Relaxed structures from a DFT study of the bcc Mo(110) / I4/mmm Al4Ca(100) junction

They can include metastable forms and reference structures, such as a clean host or a free molecule. Learned potentials proposed many of the starting structures, and made any amorphous part.

The stack (Al64Ca16Mo105), relaxed in r2SCAN under constraints:
185
Lattice="12.0511 0 0 4.6028 12.1523 0 0 0 34" pbc="T T F"
Mo 4.7 0.289 6.5
Mo 2.05 0.868 6.5
Mo 11.451 1.447 6.5
Mo 8.801 2.025 6.5
Mo 6.151 2.604 6.5
Mo 3.501 3.183 6.5
Mo 12.902 3.761 6.5
Mo 10.252 4.34 6.5
Mo 7.602 4.919 6.5
Mo 4.952 5.497 6.5
Mo 2.301 6.076 6.5
Mo 11.702 6.655 6.5
Mo 9.052 7.234 6.5
Mo 6.402 7.812 6.5
Mo 3.752 8.391 6.5
Mo 13.153 8.97 6.5
Mo 10.503 9.548 6.5
Mo 7.853 10.127 6.5
Mo 5.203 10.706 6.5
Mo 14.604 11.284 6.5
Mo 11.953 11.863 6.5
Mo 0 0 8.734
Mo 9.401 0.579 8.734
Mo 6.751 1.157 8.734
Mo 4.101 1.736 8.734
Mo 1.451 2.315 8.734
Mo 10.852 2.893 8.734
Mo 8.201 3.472 8.734
Mo 5.551 4.051 8.734
Mo 2.901 4.629 8.734
Mo 12.302 5.208 8.734
Mo 9.652 5.787 8.734
Mo 7.002 6.366 8.734
Mo 4.352 6.944 8.734
Mo 13.753 7.523 8.734
Mo 11.103 8.102 8.734
Mo 8.452 8.68 8.734
Mo 5.802 9.259 8.734
Mo 15.203 9.838 8.734
Mo 12.553 10.416 8.734
Mo 9.903 10.995 8.734
Mo 7.253 11.574 8.734
Mo 4.701 0.293 10.978
Mo 2.055 0.867 10.976
Mo 11.454 1.448 10.966
Mo 8.798 2.027 10.967
Mo 6.149 2.605 10.973
Mo 3.502 3.182 10.978
Mo 12.905 3.763 10.966
Mo 10.25 4.343 10.966
Mo 7.594 4.922 10.974
Mo 4.952 5.495 10.978
Mo 2.306 6.079 10.969
Mo 11.703 6.659 10.97
Mo 9.049 7.236 10.977
Mo 6.402 7.812 10.978
Mo 3.756 8.392 10.972
Mo 13.153 8.972 10.974
Mo 10.502 9.547 10.976
Mo 7.853 10.131 10.978
Mo 5.206 10.706 10.974
Mo 14.603 11.286 10.967
Mo 11.95 11.863 10.967
Mo 9.397 0.581 13.188
Mo 6.748 1.169 13.201
Mo 4.105 1.735 13.227
Mo 1.456 2.31 13.209
Mo 10.856 2.894 13.171
Mo 8.19 3.483 13.188
Mo 5.549 4.055 13.225
Mo 2.903 4.618 13.2
Mo 12.305 5.216 13.192
Mo 9.644 5.794 13.182
Mo 6.996 6.368 13.224
Mo 4.364 6.938 13.199
Mo 13.754 7.529 13.187
Mo 11.099 8.098 13.209
Mo 8.442 8.688 13.207
Mo 5.809 9.257 13.207
Mo 15.209 9.845 13.197
Mo 12.556 10.416 13.19
Mo 9.908 11.003 13.204
Mo 7.253 11.585 13.213
Mo 4.604 12.15 13.186
Mo 10.261 4.326 15.321
Mo 4.701 0.345 15.445
Mo 11.444 1.448 15.366
Mo 8.807 2.021 15.393
Mo 6.175 2.619 15.439
Mo 12.907 3.77 15.422
Mo 7.603 4.919 15.444
Mo 4.963 5.446 15.442
Mo 14.354 6.089 15.359
Mo 11.704 6.64 15.436
Mo 9.055 7.214 15.419
Mo 3.748 8.425 15.378
Mo 13.15 8.962 15.406
Mo 10.518 9.507 15.404
Mo 7.839 10.209 15.384
Mo 5.189 10.75 15.426
Mo 14.592 11.309 15.417
Mo 11.958 11.842 15.394
Mo 2.028 0.901 15.451
Mo 3.488 3.161 15.464
Mo 6.4 7.799 15.46
Al 10.89 2.919 17.443
Al 8.437 8.798 17.398
Al 6.745 1.035 17.495
Al 2.901 4.816 17.492
Al 9.66 5.56 17.505
Al 4.322 7.012 17.477
Al 13.787 7.494 17.54
Al 5.793 9.343 17.528
Al 10.104 10.914 17.515
Al 12.038 0.117 17.623
Al 9.393 0.7 17.643
Al 8.06 3.403 17.604
Al 15.223 9.842 17.582
Al 12.651 10.44 17.584
Al 1.664 2.435 17.677
Al 12.338 5.166 17.679
Ca 11.02 7.989 18.191
Ca 7.486 11.743 18.18
Ca 7.004 6.505 18.33
Ca 5.002 3.129 18.4
Al 7.815 1.771 19.944
Al 3.865 8.354 19.857
Al 5.426 0.504 19.961
Al 4.563 5.69 20.017
Al 2.371 4.127 20.071
Al 8.67 8.693 20.107
Al 9.348 6.032 20.238
Al 6.247 9.572 20.151
Al 10.929 10.206 20.193
Al 0.822 0.011 20.271
Al 3 1.614 20.301
Al 7.171 4.364 20.265
Ca 11.151 3.018 20.431
Ca 14.247 11.114 20.372
Ca 12.908 6.942 20.556
Al 11.481 12.109 22.213
Al 9.092 1.44 22.314
Al 3.315 6.035 22.339
Ca 6.694 7.083 22.343
Al 10.08 8.103 22.302
Al 14.726 8.629 22.331
Al 4.836 10.126 22.323
Al 11.492 0.508 22.435
Ca 5.114 3.015 22.398
Al 8.586 4.037 22.419
Al 13.147 4.539 22.389
Al 10.766 5.524 22.405
Al 12.299 9.56 22.394
Ca 8.17 11.12 22.355
Al 1.638 1.959 22.464
Al 5.572 0.546 24.53
Al 3.175 1.44 24.53
Al 7.773 2.022 24.53
Ca 11.166 3.018 24.53
Al 2.508 4.015 24.53
Al 7.107 4.597 24.53
Al 4.709 5.491 24.53
Al 9.307 6.073 24.53
Ca 12.701 7.069 24.53
Al 4.043 8.065 24.53
Al 8.641 8.647 24.53
Al 6.243 9.542 24.53
Al 10.842 10.124 24.53
Ca 14.235 11.12 24.53
Al 5.577 12.116 24.53
Al 11.598 0.546 26.69
Al 9.2 1.44 26.69
Al 1.748 2.022 26.69
Ca 5.141 3.018 26.69
Al 8.534 4.015 26.69
Al 13.132 4.597 26.69
Al 10.735 5.491 26.69
Al 3.282 6.073 26.69
Ca 6.675 7.069 26.69
Al 10.068 8.065 26.69
Al 14.667 8.647 26.69
Al 12.269 9.542 26.69
Al 4.816 10.124 26.69
Ca 8.209 11.12 26.69
Al 11.602 12.116 26.69

The stack (Al64Ca16Mo105), relaxed in r2SCAN under constraints:
185
Lattice="12.0511 0 0 4.6028 12.1523 0 0 0 34" pbc="T T F"
Mo 4.7 0.289 6.5
Mo 2.05 0.868 6.5
Mo 11.451 1.447 6.5
Mo 8.801 2.025 6.5
Mo 6.151 2.604 6.5
Mo 3.501 3.183 6.5
Mo 12.902 3.761 6.5
Mo 10.252 4.34 6.5
Mo 7.602 4.919 6.5
Mo 4.952 5.497 6.5
Mo 2.301 6.076 6.5
Mo 11.702 6.655 6.5
Mo 9.052 7.234 6.5
Mo 6.402 7.812 6.5
Mo 3.752 8.391 6.5
Mo 13.153 8.97 6.5
Mo 10.503 9.548 6.5
Mo 7.853 10.127 6.5
Mo 5.203 10.706 6.5
Mo 14.604 11.284 6.5
Mo 11.953 11.863 6.5
Mo 0 0 8.734
Mo 9.401 0.579 8.734
Mo 6.751 1.157 8.734
Mo 4.101 1.736 8.734
Mo 1.451 2.315 8.734
Mo 10.852 2.893 8.734
Mo 8.201 3.472 8.734
Mo 5.551 4.051 8.734
Mo 2.901 4.629 8.734
Mo 12.302 5.208 8.734
Mo 9.652 5.787 8.734
Mo 7.002 6.366 8.734
Mo 4.352 6.944 8.734
Mo 13.753 7.523 8.734
Mo 11.103 8.102 8.734
Mo 8.452 8.68 8.734
Mo 5.802 9.259 8.734
Mo 15.203 9.838 8.734
Mo 12.553 10.416 8.734
Mo 9.903 10.995 8.734
Mo 7.253 11.574 8.734
Mo 4.698 0.291 10.969
Mo 2.048 0.87 10.977
Mo 11.45 1.448 10.976
Mo 8.799 2.025 10.972
Mo 6.148 2.602 10.972
Mo 3.494 3.185 10.977
Mo 12.906 3.761 10.977
Mo 10.252 4.344 10.97
Mo 7.6 4.921 10.972
Mo 4.948 5.496 10.975
Mo 2.301 6.075 10.978
Mo 11.7 6.653 10.969
Mo 9.047 7.236 10.973
Mo 6.397 7.813 10.98
Mo 3.747 8.394 10.974
Mo 13.15 8.969 10.968
Mo 10.5 9.548 10.969
Mo 7.851 10.129 10.97
Mo 5.203 10.702 10.974
Mo 14.603 11.287 10.978
Mo 11.955 11.861 10.973
Mo 9.394 0.57 13.22
Mo 6.75 1.149 13.19
Mo 4.082 1.747 13.2
Mo 1.452 2.316 13.221
Mo 10.85 2.893 13.185
Mo 8.2 3.467 13.193
Mo 5.546 4.057 13.182
Mo 2.895 4.631 13.224
Mo 12.313 5.2 13.202
Mo 9.642 5.794 13.191
Mo 6.995 6.377 13.212
Mo 4.339 6.952 13.217
Mo 13.743 7.507 13.194
Mo 11.099 8.098 13.192
Mo 8.444 8.684 13.199
Mo 5.804 9.259 13.202
Mo 15.185 9.846 13.207
Mo 12.549 10.415 13.195
Mo 9.901 10.999 13.197
Mo 7.253 11.589 13.197
Mo 4.607 12.151 13.21
Mo 6.143 2.599 15.35
Mo 4.708 0.279 15.386
Mo 11.422 1.485 15.377
Mo 8.789 2.027 15.432
Mo 3.468 3.196 15.435
Mo 12.906 3.758 15.445
Mo 10.246 4.362 15.356
Mo 7.596 4.916 15.415
Mo 4.953 5.473 15.393
Mo 11.677 6.674 15.392
Mo 9.016 7.253 15.437
Mo 3.725 8.395 15.368
Mo 13.14 8.969 15.391
Mo 10.496 9.552 15.392
Mo 7.861 10.124 15.41
Mo 5.219 10.675 15.361
Mo 11.984 11.846 15.438
Mo 2.042 0.884 15.495
Mo 14.336 6.057 15.488
Mo 6.386 7.83 15.513
Mo 14.62 11.243 15.471
Al 16.545 12.147 17.329
Al 4.52 6.99 17.382
Al 6.598 1.182 17.497
Al 3.99 1.649 17.512
Al 10.802 3.013 17.507
Al 5.471 3.933 17.483
Al 12.259 5.273 17.539
Al 9.623 5.734 17.505
Al 8.109 3.458 17.644
Al 13.811 7.705 17.561
Al 10.984 8.074 17.582
Al 8.225 8.683 17.648
Al 12.575 10.276 17.624
Al 9.843 10.973 17.571
Al 7.066 11.335 17.576
Al 7.029 6.223 17.731
Ca 9.31 0.632 18.191
Ca 4.26 9.592 18.458
Ca 1.327 1.989 18.636
Ca 2.917 5.005 18.567
Al 4.19 0.079 19.813
Al 11.981 6.881 19.84
Al 3.881 2.709 20.111
Al 5.803 4.604 20.063
Al 4.849 7.033 20.096
Al 7.08 8.535 20.125
Al 12.58 4.332 20.203
Al 14.433 7.862 20.223
Al 13.756 10.466 20.225
Al 6.369 11.17 20.198
Al 16.025 12.103 20.207
Al 10.657 2.523 20.276
Ca 10.385 9.558 20.396
Ca 7.131 1.62 20.544
Ca 8.903 5.489 20.459
Al 9.924 0.451 22.347
Al 6.216 6.596 22.346
Al 10.837 7.085 22.347
Al 13.01 8.586 22.336
Al 9.896 12.05 22.342
Ca 1.317 1.514 22.399
Al 6.887 4.04 22.425
Ca 2.886 5.458 22.386
Al 8.427 8.011 22.407
Ca 4.369 9.549 22.354
Al 7.735 10.551 22.355
Al 12.327 11.148 22.397
Al 4.758 2.484 22.535
Al 9.225 3.013 22.452
Al 11.383 4.498 22.486
Al 3.903 0.478 24.555
Ca 7.296 1.474 24.555
Al 10.689 2.47 24.555
Al 3.237 3.052 24.555
Al 12.89 3.947 24.555
Al 5.437 4.529 24.555
Ca 8.831 5.525 24.555
Al 12.224 6.521 24.555
Al 4.771 7.103 24.555
Al 14.424 7.997 24.555
Al 6.972 8.58 24.555
Ca 10.365 9.576 24.555
Al 13.758 10.572 24.555
Al 6.305 11.154 24.555
Al 15.959 12.048 24.555
Al 9.929 0.478 26.715
Ca 1.271 1.474 26.715
Al 4.664 2.47 26.715
Al 9.262 3.052 26.715
Al 6.865 3.947 26.715
Al 11.463 4.529 26.715
Ca 2.805 5.525 26.715
Al 6.198 6.521 26.715
Al 10.796 7.103 26.715
Al 8.399 7.997 26.715
Al 12.997 8.58 26.715
Ca 4.339 9.576 26.715
Al 7.732 10.572 26.715
Al 12.331 11.154 26.715
Al 9.933 12.048 26.715

The stack (Al64Ca16Mo105), relaxed in r2SCAN under constraints:
185
Lattice="12.0511 0 0 4.6028 12.1523 0 0 0 34" pbc="T T F"
Mo 4.7 0.289 6.5
Mo 2.05 0.868 6.5
Mo 11.451 1.447 6.5
Mo 8.801 2.025 6.5
Mo 6.151 2.604 6.5
Mo 3.501 3.183 6.5
Mo 12.902 3.761 6.5
Mo 10.252 4.34 6.5
Mo 7.602 4.919 6.5
Mo 4.952 5.497 6.5
Mo 2.301 6.076 6.5
Mo 11.702 6.655 6.5
Mo 9.052 7.234 6.5
Mo 6.402 7.812 6.5
Mo 3.752 8.391 6.5
Mo 13.153 8.97 6.5
Mo 10.503 9.548 6.5
Mo 7.853 10.127 6.5
Mo 5.203 10.706 6.5
Mo 14.604 11.284 6.5
Mo 11.953 11.863 6.5
Mo 0 0 8.734
Mo 9.401 0.579 8.734
Mo 6.751 1.157 8.734
Mo 4.101 1.736 8.734
Mo 1.451 2.315 8.734
Mo 10.852 2.893 8.734
Mo 8.201 3.472 8.734
Mo 5.551 4.051 8.734
Mo 2.901 4.629 8.734
Mo 12.302 5.208 8.734
Mo 9.652 5.787 8.734
Mo 7.002 6.366 8.734
Mo 4.352 6.944 8.734
Mo 13.753 7.523 8.734
Mo 11.103 8.102 8.734
Mo 8.452 8.68 8.734
Mo 5.802 9.259 8.734
Mo 15.203 9.838 8.734
Mo 12.553 10.416 8.734
Mo 9.903 10.995 8.734
Mo 7.253 11.574 8.734
Mo 4.699 0.297 10.966
Mo 2.045 0.871 10.98
Mo 11.454 1.446 10.986
Mo 8.802 2.027 10.981
Mo 6.145 2.601 10.976
Mo 3.49 3.183 10.975
Mo 12.897 3.758 10.981
Mo 10.247 4.337 10.978
Mo 7.598 4.912 10.975
Mo 4.949 5.493 10.972
Mo 2.3 6.074 10.971
Mo 11.705 6.645 10.969
Mo 9.05 7.228 10.97
Mo 6.401 7.809 10.964
Mo 3.751 8.394 10.966
Mo 13.151 8.969 10.968
Mo 10.503 9.55 10.96
Mo 7.85 10.129 10.963
Mo 5.202 10.709 10.972
Mo 14.607 11.288 10.974
Mo 11.959 11.866 10.97
Mo 12.04 0.003 13.232
Mo 9.398 0.583 13.214
Mo 6.747 1.154 13.204
Mo 4.088 1.744 13.218
Mo 1.439 2.319 13.233
Mo 10.849 2.895 13.226
Mo 8.185 3.469 13.213
Mo 5.541 4.04 13.203
Mo 2.887 4.625 13.217
Mo 12.299 5.2 13.204
Mo 9.646 5.779 13.209
Mo 7.014 6.352 13.205
Mo 4.361 6.94 13.176
Mo 13.753 7.528 13.187
Mo 11.108 8.084 13.184
Mo 8.447 8.661 13.178
Mo 5.805 9.265 13.187
Mo 15.199 9.842 13.188
Mo 12.569 10.422 13.192
Mo 9.902 11.003 13.154
Mo 7.245 11.576 13.186
Mo 3.774 8.376 15.341
Mo 10.493 9.591 15.256
Mo 4.687 0.312 15.375
Mo 2.036 0.825 15.435
Mo 8.763 2.078 15.39
Mo 10.22 4.343 15.394
Mo 4.966 5.487 15.367
Mo 14.345 6.068 15.389
Mo 11.696 6.665 15.41
Mo 6.415 7.805 15.401
Mo 13.152 8.962 15.449
Mo 7.857 10.099 15.381
Mo 5.208 10.682 15.421
Mo 14.603 11.249 15.446
Mo 11.967 11.86 15.416
Mo 11.45 1.421 15.483
Mo 6.104 2.636 15.456
Mo 3.449 3.213 15.477
Mo 12.851 3.781 15.487
Mo 7.591 4.929 15.452
Mo 9.072 7.202 15.473
Al 9.367 0.7 17.423
Al 4.149 6.837 17.45
Al 11.104 8.41 17.359
Al 9.794 10.898 17.404
Al 6.602 1.101 17.515
Al 14.988 9.449 17.544
Al 4.001 1.61 17.6
Al 1.422 2.17 17.591
Al 11.043 3.041 17.594
Al 6.891 6.36 17.631
Al 13.4 7.186 17.621
Al 8.343 8.643 17.579
Al 5.658 9.082 17.609
Al 7.204 11.4 17.583
Al 5.227 4.088 17.693
Al 2.436 4.658 17.704
Ca 8.196 3.438 18.19
Ca 16.468 11.87 18.187
Ca 10.166 5.992 18.284
Ca 12.469 10.683 18.535
Al 9.301 12.049 19.825
Al 9.992 9.246 19.86
Al 13.102 5.447 20.036
Al 7.808 7.652 20.115
Al 12.473 8.088 20.054
Al 9.557 0.373 20.194
Al 7.071 1.167 20.184
Al 11.857 1.681 20.348
Al 6.158 3.686 20.344
Al 10.794 4.018 20.275
Al 14.743 9.773 20.262
Ca 2.94 2.629 20.411
Ca 4.485 6.555 20.437
Ca 6.247 10.534 20.548
Al 8.406 5.146 20.597
Al 3.519 0.026 22.332
Al 13.849 7.66 22.331
Al 8.745 9.572 22.305
Ca 12.054 10.687 22.338
Al 5.617 1.612 22.362
Al 12.33 3.481 22.398
Al 2.39 5.075 22.375
Ca 10.554 6.647 22.423
Al 6.473 8.146 22.405
Al 4.048 9.099 22.413
Al 15.479 11.711 22.378
Al 1.096 0.93 22.508
Ca 8.941 2.552 22.522
Al 4.765 4.116 22.516
Al 6.928 5.569 22.601
Al 9.401 0.08 24.587
Al 7.003 0.975 24.587
Al 11.602 1.557 24.587
Ca 2.944 2.553 24.587
Al 6.337 3.549 24.587
Al 10.935 4.131 24.587
Al 8.537 5.025 24.587
Al 13.136 5.608 24.587
Ca 4.478 6.604 24.587
Al 7.871 7.6 24.587
Al 12.469 8.182 24.587
Al 10.072 9.076 24.587
Al 14.67 9.658 24.587
Ca 6.012 10.654 24.587
Al 9.405 11.651 24.587
Al 3.375 0.08 26.747
Al 0.978 0.975 26.747
Al 5.576 1.557 26.747
Ca 8.969 2.553 26.747
Al 12.362 3.549 26.747
Al 4.91 4.131 26.747
Al 2.512 5.025 26.747
Al 7.11 5.608 26.747
Ca 10.503 6.604 26.747
Al 13.897 7.6 26.747
Al 6.444 8.182 26.747
Al 4.046 9.076 26.747
Al 8.645 9.658 26.747
Ca 12.038 10.654 26.747
Al 15.431 11.651 26.747

The stack (Al60Ca15Mo105), relaxed in r2SCAN under constraints:
180
Lattice="12.0511 0 0 4.6028 12.1523 0 0 0 34" pbc="T T F"
Mo 4.7 0.289 6.5
Mo 2.05 0.868 6.5
Mo 11.451 1.447 6.5
Mo 8.801 2.025 6.5
Mo 6.151 2.604 6.5
Mo 3.501 3.183 6.5
Mo 12.902 3.761 6.5
Mo 10.252 4.34 6.5
Mo 7.602 4.919 6.5
Mo 4.952 5.497 6.5
Mo 2.301 6.076 6.5
Mo 11.702 6.655 6.5
Mo 9.052 7.234 6.5
Mo 6.402 7.812 6.5
Mo 3.752 8.391 6.5
Mo 13.153 8.97 6.5
Mo 10.503 9.548 6.5
Mo 7.853 10.127 6.5
Mo 5.203 10.706 6.5
Mo 14.604 11.284 6.5
Mo 11.953 11.863 6.5
Mo 0 0 8.734
Mo 9.401 0.579 8.734
Mo 6.751 1.157 8.734
Mo 4.101 1.736 8.734
Mo 1.451 2.315 8.734
Mo 10.852 2.893 8.734
Mo 8.201 3.472 8.734
Mo 5.551 4.051 8.734
Mo 2.901 4.629 8.734
Mo 12.302 5.208 8.734
Mo 9.652 5.787 8.734
Mo 7.002 6.366 8.734
Mo 4.352 6.944 8.734
Mo 13.753 7.523 8.734
Mo 11.103 8.102 8.734
Mo 8.452 8.68 8.734
Mo 5.802 9.259 8.734
Mo 15.203 9.838 8.734
Mo 12.553 10.416 8.734
Mo 9.903 10.995 8.734
Mo 7.253 11.574 8.734
Mo 4.699 0.286 10.971
Mo 2.052 0.863 10.976
Mo 11.457 1.445 10.97
Mo 8.804 2.021 10.972
Mo 6.152 2.605 10.965
Mo 3.508 3.18 10.972
Mo 12.91 3.758 10.967
Mo 10.257 4.337 10.968
Mo 7.605 4.915 10.97
Mo 4.951 5.498 10.972
Mo 2.305 6.074 10.966
Mo 11.703 6.657 10.969
Mo 9.051 7.23 10.967
Mo 6.401 7.814 10.969
Mo 3.755 8.39 10.976
Mo 13.159 8.973 10.971
Mo 10.5 9.545 10.97
Mo 7.848 10.125 10.974
Mo 5.2 10.706 10.98
Mo 14.609 11.282 10.969
Mo 11.956 11.861 10.97
Mo 9.404 0.596 13.204
Mo 6.754 1.138 13.19
Mo 4.112 1.732 13.209
Mo 1.471 2.307 13.19
Mo 10.865 2.903 13.195
Mo 8.206 3.465 13.2
Mo 5.553 4.059 13.203
Mo 2.919 4.622 13.196
Mo 12.317 5.222 13.182
Mo 9.654 5.78 13.206
Mo 6.986 6.343 13.186
Mo 4.35 6.944 13.201
Mo 13.759 7.543 13.191
Mo 11.109 8.106 13.194
Mo 8.442 8.663 13.206
Mo 5.788 9.258 13.212
Mo 15.209 9.837 13.224
Mo 12.562 10.413 13.198
Mo 9.901 10.972 13.197
Mo 7.255 11.56 13.215
Mo 4.604 12.145 13.211
Mo 9.042 7.217 15.34
Mo 4.694 0.254 15.422
Mo 2.054 0.835 15.408
Mo 11.468 1.484 15.399
Mo 8.839 1.958 15.401
Mo 6.18 2.642 15.357
Mo 3.52 3.173 15.443
Mo 12.946 3.745 15.378
Mo 10.26 4.365 15.378
Mo 7.619 4.893 15.424
Mo 14.353 6.1 15.353
Mo 11.714 6.651 15.397
Mo 6.392 7.767 15.368
Mo 13.128 9.005 15.412
Mo 10.491 9.53 15.396
Mo 7.826 10.114 15.439
Mo 14.599 11.26 15.417
Mo 11.931 11.885 15.364
Mo 4.933 5.515 15.455
Mo 3.759 8.353 15.467
Mo 5.203 10.71 15.477
Al 6.377 1.248 17.485
Al 2.799 4.802 17.537
Al 12.073 4.9 17.517
Al 13.741 7.554 17.537
Al 6.26 9.187 17.547
Al 10.513 0.557 17.63
Al 3.605 1.308 17.61
Al 1.013 2.164 17.567
Al 5.487 3.968 17.577
Al 7.138 6.434 17.574
Al 15.544 9.91 17.601
Al 9.324 10.714 17.593
Ca 8.837 3.395 18.108
Ca 10.458 7.505 18.078
Ca 12.532 10.879 18.107
Ca 4.475 7.28 19.698
Ca 6.08 11.531 19.712
Al 13.386 5.986 19.775
Al 7.804 8.515 19.763
Al 4.834 0.269 19.861
Al 11.684 2.283 19.908
Al 10.956 4.88 19.947
Al 8.501 5.917 19.948
Al 9.487 0.758 20.049
Al 7.075 1.654 20.011
Al 12.697 8.586 20.001
Al 10.191 9.829 19.966
Al 6.404 4.275 20.054
Al 14.785 10.312 20.12
Ca 3.098 3.178 20.177
Al 10.961 0.194 22.135
Al 3.441 0.721 22.13
Al 1.062 1.691 22.121
Al 5.63 2.227 22.138
Ca 9.041 3.264 22.127
Al 12.449 4.267 22.07
Al 2.605 5.752 22.109
Al 7.157 6.296 22.15
Al 6.554 8.856 22.083
Al 8.732 10.336 22.097
Al 4.973 4.824 22.17
Ca 10.559 7.308 22.17
Al 14.077 8.322 22.189
Al 4.219 9.79 22.169
Ca 12.154 11.313 22.165
Al 4.898 0.183 24.29
Al 9.496 0.765 24.29
Al 7.099 1.659 24.29
Al 11.697 2.242 24.29
Ca 3.039 3.238 24.29
Al 6.432 4.234 24.29
Al 11.031 4.816 24.29
Al 8.633 5.71 24.29
Al 13.231 6.292 24.29
Ca 4.574 7.288 24.29
Al 7.967 8.285 24.29
Al 12.565 8.867 24.29
Al 10.167 9.761 24.29
Al 14.766 10.343 24.29
Ca 6.108 11.339 24.29
Al 10.924 0.183 26.45
Al 3.471 0.765 26.45
Al 1.073 1.659 26.45
Al 5.672 2.242 26.45
Ca 9.065 3.238 26.45
Al 12.458 4.234 26.45
Al 5.005 4.816 26.45
Al 2.608 5.71 26.45
Al 7.206 6.292 26.45
Ca 10.599 7.288 26.45
Al 13.992 8.285 26.45
Al 6.539 8.867 26.45
Al 4.142 9.761 26.45
Al 8.74 10.343 26.45
Ca 12.133 11.339 26.45

The stack (Al60Ca15Mo105), relaxed in r2SCAN under constraints:
180
Lattice="12.0511 0 0 4.6028 12.1523 0 0 0 34" pbc="T T F"
Mo 4.7 0.289 6.5
Mo 2.05 0.868 6.5
Mo 11.451 1.447 6.5
Mo 8.801 2.025 6.5
Mo 6.151 2.604 6.5
Mo 3.501 3.183 6.5
Mo 12.902 3.761 6.5
Mo 10.252 4.34 6.5
Mo 7.602 4.919 6.5
Mo 4.952 5.497 6.5
Mo 2.301 6.076 6.5
Mo 11.702 6.655 6.5
Mo 9.052 7.234 6.5
Mo 6.402 7.812 6.5
Mo 3.752 8.391 6.5
Mo 13.153 8.97 6.5
Mo 10.503 9.548 6.5
Mo 7.853 10.127 6.5
Mo 5.203 10.706 6.5
Mo 14.604 11.284 6.5
Mo 11.953 11.863 6.5
Mo 0 0 8.734
Mo 9.401 0.579 8.734
Mo 6.751 1.157 8.734
Mo 4.101 1.736 8.734
Mo 1.451 2.315 8.734
Mo 10.852 2.893 8.734
Mo 8.201 3.472 8.734
Mo 5.551 4.051 8.734
Mo 2.901 4.629 8.734
Mo 12.302 5.208 8.734
Mo 9.652 5.787 8.734
Mo 7.002 6.366 8.734
Mo 4.352 6.944 8.734
Mo 13.753 7.523 8.734
Mo 11.103 8.102 8.734
Mo 8.452 8.68 8.734
Mo 5.802 9.259 8.734
Mo 15.203 9.838 8.734
Mo 12.553 10.416 8.734
Mo 9.903 10.995 8.734
Mo 7.253 11.574 8.734
Mo 4.702 0.29 10.974
Mo 2.054 0.868 10.973
Mo 11.451 1.447 10.964
Mo 8.801 2.025 10.964
Mo 6.147 2.604 10.973
Mo 3.499 3.182 10.974
Mo 12.899 3.762 10.968
Mo 10.249 4.341 10.969
Mo 7.6 4.917 10.969
Mo 4.945 5.492 10.971
Mo 14.343 6.074 10.973
Mo 11.7 6.657 10.981
Mo 9.058 7.235 10.969
Mo 6.402 7.812 10.963
Mo 3.746 8.389 10.969
Mo 13.155 8.967 10.981
Mo 10.512 9.55 10.973
Mo 7.858 10.133 10.971
Mo 5.203 10.707 10.97
Mo 14.605 11.284 10.969
Mo 11.956 11.862 10.969
Mo 9.406 0.571 13.175
Mo 6.764 1.181 13.183
Mo 4.1 1.736 13.221
Mo 1.437 2.291 13.183
Mo 10.846 2.901 13.175
Mo 8.193 3.501 13.193
Mo 5.546 4.06 13.22
Mo 2.881 4.608 13.208
Mo 12.28 5.207 13.204
Mo 9.64 5.803 13.213
Mo 7 6.369 13.186
Mo 4.33 6.91 13.193
Mo 13.748 7.516 13.221
Mo 11.107 8.109 13.221
Mo 8.473 8.714 13.192
Mo 5.803 9.255 13.186
Mo 15.214 9.821 13.214
Mo 12.575 10.418 13.205
Mo 9.923 11.016 13.209
Mo 7.257 11.564 13.22
Mo 4.61 12.123 13.193
Mo 6.402 7.812 15.226
Mo 4.726 0.32 15.379
Mo 2.038 0.834 15.429
Mo 11.45 1.411 15.353
Mo 8.801 2.062 15.352
Mo 6.162 2.638 15.43
Mo 3.474 3.152 15.378
Mo 12.867 3.742 15.393
Mo 10.201 4.383 15.413
Mo 4.908 5.529 15.42
Mo 14.302 6.036 15.426
Mo 9.038 7.282 15.429
Mo 3.765 8.343 15.43
Mo 10.551 9.588 15.426
Mo 7.895 10.095 15.419
Mo 14.653 11.242 15.415
Mo 11.987 11.883 15.394
Mo 7.544 4.998 15.454
Mo 11.686 6.687 15.459
Mo 13.167 8.937 15.46
Mo 5.259 10.627 15.454
Al 9.295 0.62 17.447
Al 10.95 2.853 17.445
Al 8.208 3.497 17.549
Al 16.639 12.125 17.548
Al 6.562 0.981 17.601
Al 1.631 2.488 17.6
Al 12.694 5.252 17.587
Al 9.88 5.974 17.603
Al 14.97 9.649 17.604
Al 12.156 10.372 17.587
Al 3.379 6.778 17.687
Al 9.417 8.845 17.687
Ca 4.931 3.746 18.109
Ca 6.398 7.809 18.088
Ca 7.863 11.874 18.108
Ca 12.422 7.81 19.639
Al 7.096 5.166 19.841
Al 5.697 10.455 19.838
Al 2.183 4.882 19.859
Al 10.611 10.738 19.859
Al 0.616 0.947 19.956
Al 5.296 1.183 20.006
Al 2.893 2.284 20.006
Al 7.574 2.52 19.956
Al 4.566 6.157 19.987
Al 9.071 6.917 19.974
Al 3.722 8.703 19.975
Al 8.227 9.464 19.985
Ca 10.795 3.915 20.251
Ca 14.046 11.703 20.251
Al 6.74 0.658 22.146
Al 1.448 2.808 22.145
Al 12.873 5.393 22.135
Al 3.057 6.75 22.093
Ca 6.396 7.809 22.147
Al 9.734 8.868 22.093
Al 11.969 10.225 22.135
Al 11.317 1.285 22.187
Al 8.923 2.18 22.188
Ca 4.935 3.747 22.162
Al 8.296 4.781 22.179
Al 10.479 6.336 22.168
Al 14.364 9.282 22.168
Al 4.496 10.837 22.178
Ca 7.856 11.872 22.162
Al 0.694 0.703 24.318
Al 5.292 1.285 24.318
Al 2.895 2.18 24.318
Al 7.493 2.762 24.318
Ca 10.886 3.758 24.318
Al 2.228 4.754 24.318
Al 6.827 5.336 24.318
Al 4.429 6.23 24.318
Al 9.027 6.813 24.318
Ca 12.421 7.809 24.318
Al 3.763 8.805 24.318
Al 8.361 9.387 24.318
Al 5.963 10.281 24.318
Al 10.562 10.863 24.318
Ca 13.955 11.859 24.318
Al 6.72 0.703 26.478
Al 11.318 1.285 26.478
Al 8.92 2.18 26.478
Al 1.468 2.762 26.478
Ca 4.861 3.758 26.478
Al 8.254 4.754 26.478
Al 12.852 5.336 26.478
Al 10.455 6.23 26.478
Al 3.002 6.813 26.478
Ca 6.395 7.809 26.478
Al 9.788 8.805 26.478
Al 14.386 9.387 26.478
Al 11.989 10.281 26.478
Al 4.536 10.863 26.478
Ca 7.929 11.859 26.478
